Relaxed structures from a DFT study of the aqueous equilibrium [Zn(H2O)6]²⁺ + C8H4O4²⁻ ⇌ [Zn(C8H4O4)(H2O)5] + H2O; ligand, in any protonation state: phthalate

They can include metastable forms and fragments. Learned potentials proposed many of the starting structures.

A dissolved species (8 C, 14 H, 9 O and 1 Zn atoms, singlet), relaxed in B3LYP-D4 in a continuum of water:
32
pbc="F F F"
Zn -1.685 -0.8 -1.171
O -0.363 -0.56 2.507
C -0.065 0.557 2.005
O -0.896 1.466 1.713
C 1.392 0.877 1.732
C 2.252 1.184 2.792
C 3.572 1.575 2.542
C 4.04 1.669 1.228
C 3.187 1.366 0.164
C 1.869 0.958 0.405
C 0.971 0.56 -0.733
O 0.201 -0.427 -0.491
O 1.011 1.179 -1.825
H 1.882 1.131 3.819
H 4.234 1.813 3.379
H 5.071 1.974 1.032
H 3.548 1.424 -0.865
O -3.638 -1.251 -1.902
O -2.428 1.032 -0.401
O -2.144 -1.702 0.735
O -1.049 -2.707 -1.973
O -1.195 0.199 -3.015
H -4.096 -1.951 -1.408
H -3.66 -1.538 -2.83
H -1.934 1.231 0.443
H -3.364 0.98 -0.155
H -1.553 -1.326 1.439
H -1.982 -2.658 0.747
H -1.666 -3.441 -1.819
H -0.201 -3.003 -1.604
H -0.322 0.612 -2.757
H -0.992 -0.42 -3.733

A dissolved species (8 C, 12 H, 8 O and 1 Zn atoms, singlet), relaxed in B3LYP-D4 in a continuum of water:
29
pbc="F F F"
Zn 1.798 1.117 1.221
O -1.294 -2.09 1.732
C -0.78 -1.971 0.596
O 0.427 -2.249 0.303
C -1.661 -1.501 -0.546
C -2.784 -2.261 -0.894
C -3.578 -1.901 -1.987
C -3.258 -0.769 -2.742
C -2.142 -0.002 -2.401
C -1.344 -0.353 -1.304
C -0.182 0.521 -0.928
O 0.022 0.688 0.322
O 0.511 1.049 -1.835
H -3.028 -3.153 -0.312
H -4.448 -2.508 -2.249
H -3.879 -0.48 -3.593
H -1.893 0.892 -2.977
O 2.293 -0.847 1.427
O 0.763 2.049 2.75
O 2.442 2.125 -0.453
O 3.558 1.623 2.31
H 1.792 1.794 -1.149
H 1.574 -1.461 1.065
H 2.491 -1.141 2.33
H -0.095 2.434 2.504
H 1.229 2.729 3.263
H 3.336 1.905 -0.76
H 4.363 1.189 1.983
H 3.767 2.572 2.326

A dissolved species (8 C, 10 H, 7 O and 1 Zn atoms, singlet), relaxed in B3LYP-D4 in a continuum of water:
26
pbc="F F F"
Zn 1.647 0.764 -0.418
O 0.259 2.167 -0.157
C -1.005 1.949 -0.067
O -1.851 2.858 -0.062
C -1.476 0.52 0.106
C -2.207 0.237 1.272
C -2.682 -1.049 1.53
C -2.469 -2.067 0.596
C -1.782 -1.788 -0.586
C -1.261 -0.508 -0.837
C -0.503 -0.327 -2.137
O 0.719 0.058 -2.075
O -1.078 -0.61 -3.204
H -2.395 1.041 1.987
H -3.227 -1.252 2.455
H -2.845 -3.076 0.782
H -1.634 -2.575 -1.329
O 3.324 1.15 -1.57
O 2.752 1.612 1.207
O 1.741 -1.068 0.564
H 3.409 1.03 1.623
H 3.413 0.597 -2.364
H 1.03 -1.694 0.345
H 1.753 -1.012 1.534
H 4.189 1.13 -1.128
H 2.181 1.914 1.933

A dissolved species (8 C, 14 H, 9 O and 1 Zn atoms, singlet), relaxed in B3LYP-D4 in a continuum of water:
32
pbc="F F F"
Zn 2.101 0.422 0.482
O -1.271 2.325 -0.128
C -1.304 1.38 -0.961
O -0.58 1.301 -1.997
C -2.281 0.241 -0.745
C -3.644 0.433 -0.993
C -4.539 -0.638 -0.889
C -4.076 -1.911 -0.543
C -2.715 -2.11 -0.296
C -1.814 -1.042 -0.383
C -0.361 -1.236 -0.049
O 0.183 -0.268 0.576
O 0.233 -2.292 -0.381
H -4.006 1.422 -1.284
H -5.602 -0.476 -1.085
H -4.774 -2.747 -0.46
H -2.346 -3.098 -0.013
O 1.341 2.414 0.77
O 1.978 0.74 -1.614
O 4.105 1.154 0.442
O 2.783 -1.589 0.095
O 2.317 0.228 2.626
H 1.311 2.666 1.706
H 0.402 2.473 0.451
H 1.043 1.018 -1.825
H 2.544 1.47 -1.911
H 4.313 1.803 1.134
H 4.775 0.457 0.537
H 1.903 -2.03 -0.078
H 3.142 -2.024 0.885
H 1.662 -0.377 3.011
H 3.179 -0.109 2.918

A dissolved species with 12 outer waters (8 C, 38 H, 21 O and 1 Zn atoms, singlet), relaxed in B3LYP-D4 in a continuum of water:
68
pbc="F F F"
Zn -0.263 -0.13 -0.99
O 1.336 -0.21 2.703
C 1.45 0.986 2.29
O 0.489 1.791 2.187
C 2.83 1.505 1.95
C 3.714 1.786 2.999
C 4.958 2.37 2.738
C 5.326 2.682 1.427
C 4.451 2.401 0.375
C 3.209 1.803 0.623
C 2.315 1.415 -0.518
O 1.641 0.343 -0.328
O 2.272 2.097 -1.567
H 3.419 1.562 4.027
H 5.638 2.585 3.566
H 6.297 3.139 1.221
H 4.736 2.625 -0.655
O -2.149 -0.637 -1.675
O -0.864 1.75 -0.223
O -0.625 -1.083 0.918
O 0.471 -2.113 -1.656
O 0.226 0.86 -2.856
H -2.705 -1.273 -1.171
H -2.233 -0.857 -2.637
H -0.443 1.857 0.658
H -1.842 1.872 -0.084
H 0.057 -0.89 1.601
H -0.688 -2.058 0.812
H -0.135 -2.773 -1.25
H 1.349 -2.263 -1.216
H 1.033 1.371 -2.579
H 0.508 0.179 -3.509
O -2.263 -0.966 -4.371
H -1.32 -1.204 -4.51
H -2.282 0.009 -4.471
O 2.877 -2.087 -0.395
H 2.621 -1.141 -0.332
H 2.903 -2.363 0.552
O -3.682 -2.308 -0.086
H -4.569 -2.59 -0.356
H -3.803 -1.715 0.683
O 2.93 -2.379 2.364
H 2.404 -1.553 2.515
H 2.401 -3.086 2.763
O -1.238 -3.574 -0.038
H -2.189 -3.321 -0.05
H -1.194 -4.471 0.323
O -4.404 1.754 -2.463
H -3.577 1.785 -3
H -4.806 0.899 -2.681
O -3.519 1.967 0.158
H -3.89 1.799 -0.74
H -3.543 1.112 0.647
O -1.819 1.215 3.713
H -1.06 1.458 3.133
H -1.452 0.466 4.232
O -2.089 1.816 -3.982
H -1.937 2.536 -4.611
H -1.217 1.632 -3.558
O -3.118 -0.267 1.753
H -2.234 -0.551 1.421
H -2.869 0.264 2.546
O 0.485 -1.461 -4.293
H 1.151 -1.866 -4.868
H 0.567 -1.895 -3.41
O -0.387 -0.993 4.695
H 0.263 -0.723 4.003
H 0.084 -0.89 5.536
